Relaxed structures: Pnnm CuSe2(010) on Cc Cu2GeS3(010)

2 cells of CuSe2(010) on 1 of Cu2GeS3(010), with [10-1] along [100]; the film is strained by +4.3% and −0.5% in the plane and −2.3% along its normal. The learned potential PET-MAD placed the film on the substrate, for up to three pairs of terminations. DFT then relaxed up to 6 Å on each side of the interface, with the rest of the substrate held and the rest of the film rigid, and the same atoms of each slab alone.

The interface (24 Cu, 8 Ge, 24 S and 16 Se atoms), relaxed in r2SCAN+rVV10:
72
Lattice="6.4006 0 0 2.0957 6.0674 0 0 0 46.08" pbc="T T F"
S 4.347 5.29 6.549
S 6.481 2.336 6.642
Ge 4.618 3.259 7.229
Cu 0.426 0.239 7.336
Cu 5.266 6.007 8.54
S 3.253 2.242 8.597
Cu 1.083 2.986 8.62
S 7.461 5.287 8.69
S 6.411 2.219 10.515
Cu 4.253 3.042 10.5
S 4.297 5.325 10.499
Ge 2.177 5.94 10.469
S 3.251 2.277 12.388
Ge 1.139 2.917 12.421
S 7.448 5.258 12.366
Cu 5.296 6.067 12.395
S 6.424 2.263 14.207
Cu 2.129 6.066 14.215
Cu 4.281 3.032 14.261
S 4.271 5.297 14.269
S 3.2 2.224 16.11
Cu 1.048 3.033 16.081
S 7.499 5.311 16.088
Ge 5.387 5.951 16.055
S 6.451 2.277 17.973
Ge 4.34 2.917 18.006
S 4.248 5.258 17.951
Cu 2.096 6.067 17.98
S 3.224 2.263 19.792
Cu 1.081 3.032 19.846
Cu 5.329 6.066 19.8
S 7.472 5.297 19.854
Ge 2.187 5.951 21.64
S 6.4 2.224 21.695
Cu 4.249 3.033 21.666
S 4.299 5.311 21.673
Cu 3.226 0.016 23.541
S 3.261 2.288 23.568
Ge 1.145 2.914 23.584
S 7.459 5.261 23.555
S 6.39 2.252 25.336
S 4.286 5.293 25.394
Cu 4.251 3.026 25.496
Cu 2.138 6.048 25.456
Ge 3.275 0.014 27.145
Cu 1.124 3.039 27.101
S 7.481 5.322 27.336
S 3.256 2.252 27.376
Se 6.349 2.197 29.044
Se 4.169 5.2 29.09
Cu 8.081 5.8 29.641
Cu 3.9 2.631 29.67
Se 3.632 0.233 30.5
Se 1.478 3.281 30.451
Se 0.392 0.231 32.022
Se 4.653 3.242 32.021
Cu 7.101 2.721 32.737
Cu 4.935 5.745 32.764
Se 3.144 2.186 33.454
Se 7.398 5.216 33.454
Se 6.353 2.186 35.057
Se 4.2 5.22 35.057
Cu 3.934 2.752 35.797
Cu 8.182 5.786 35.797
Se 3.663 0.271 36.403
Se 1.51 3.305 36.403
Se 0.366 0.2 38.293
Se 4.614 3.233 38.293
Cu 7.128 2.747 38.63
Cu 4.976 5.78 38.63
Se 2.966 2.056 39.54
Se 7.215 5.09 39.54

The slab of Cc Cu2GeS3(010) alone (16 Cu, 8 Ge and 24 S atoms), relaxed in r2SCAN+rVV10:
48
Lattice="6.4006 0 0 2.0957 6.0674 0 0 0 34.56" pbc="T T F"
S 4.347 5.29 6.798
S 6.481 2.336 6.891
Ge 4.618 3.259 7.478
Cu 0.426 0.239 7.585
S 3.253 2.242 8.846
Cu 5.266 6.007 8.789
Cu 1.083 2.986 8.869
S 7.461 5.287 8.939
Cu 4.253 3.042 10.748
S 4.297 5.325 10.748
Ge 2.177 5.94 10.718
S 6.411 2.219 10.764
S 3.251 2.277 12.636
S 7.448 5.258 12.615
Cu 5.296 6.067 12.644
Ge 1.139 2.917 12.67
S 6.424 2.263 14.456
Cu 4.281 3.032 14.509
S 4.271 5.297 14.517
Cu 2.129 6.066 14.464
Cu 1.048 3.033 16.329
S 7.499 5.311 16.337
Ge 5.387 5.951 16.303
S 3.2 2.224 16.358
S 6.451 2.277 18.222
S 4.248 5.258 18.2
Cu 2.096 6.067 18.229
Ge 4.34 2.917 18.255
S 3.224 2.263 20.041
Cu 5.329 6.066 20.049
Cu 1.081 3.032 20.095
S 7.472 5.297 20.102
S 6.4 2.224 21.943
Cu 4.249 3.033 21.914
S 4.299 5.311 21.922
Ge 2.187 5.951 21.889
Cu 3.201 0.004 23.821
S 3.255 2.291 23.814
Ge 1.135 2.907 23.835
S 7.46 5.255 23.797
S 6.413 2.266 25.619
S 4.284 5.27 25.71
Cu 2.122 6.041 25.718
Cu 4.22 2.964 25.796
Ge 3.586 0.25 27.033
Cu 1.462 3.284 26.995
S 7.532 5.373 27.676
S 3.281 2.272 27.765

The strained slab of Pnnm CuSe2(010) alone (8 Cu and 16 Se atoms), relaxed in r2SCAN+rVV10:
24
Lattice="6.4006 0 0 2.0957 6.0674 0 0 0 24" pbc="T T F"
Se 6.148 2.04 6.738
Se 3.996 5.073 6.738
Cu 3.926 2.74 7.613
Cu 8.175 5.774 7.613
Se 3.573 0.202 7.954
Se 1.421 3.236 7.954
Se 0.466 0.268 9.85
Se 4.714 3.302 9.85
Cu 7.141 2.749 10.456
Cu 4.989 5.783 10.456
Se 3.145 2.181 11.177
Se 7.393 5.214 11.177
Se 6.347 2.176 12.82
Se 4.195 5.21 12.82
Cu 3.928 2.742 13.56
Cu 8.177 5.776 13.56
Se 3.657 0.262 14.166
Se 1.505 3.295 14.166
Se 0.36 0.19 16.056
Se 4.608 3.224 16.056
Cu 7.122 2.737 16.392
Cu 4.97 5.771 16.392
Se 2.961 2.046 17.303
Se 7.209 5.08 17.303
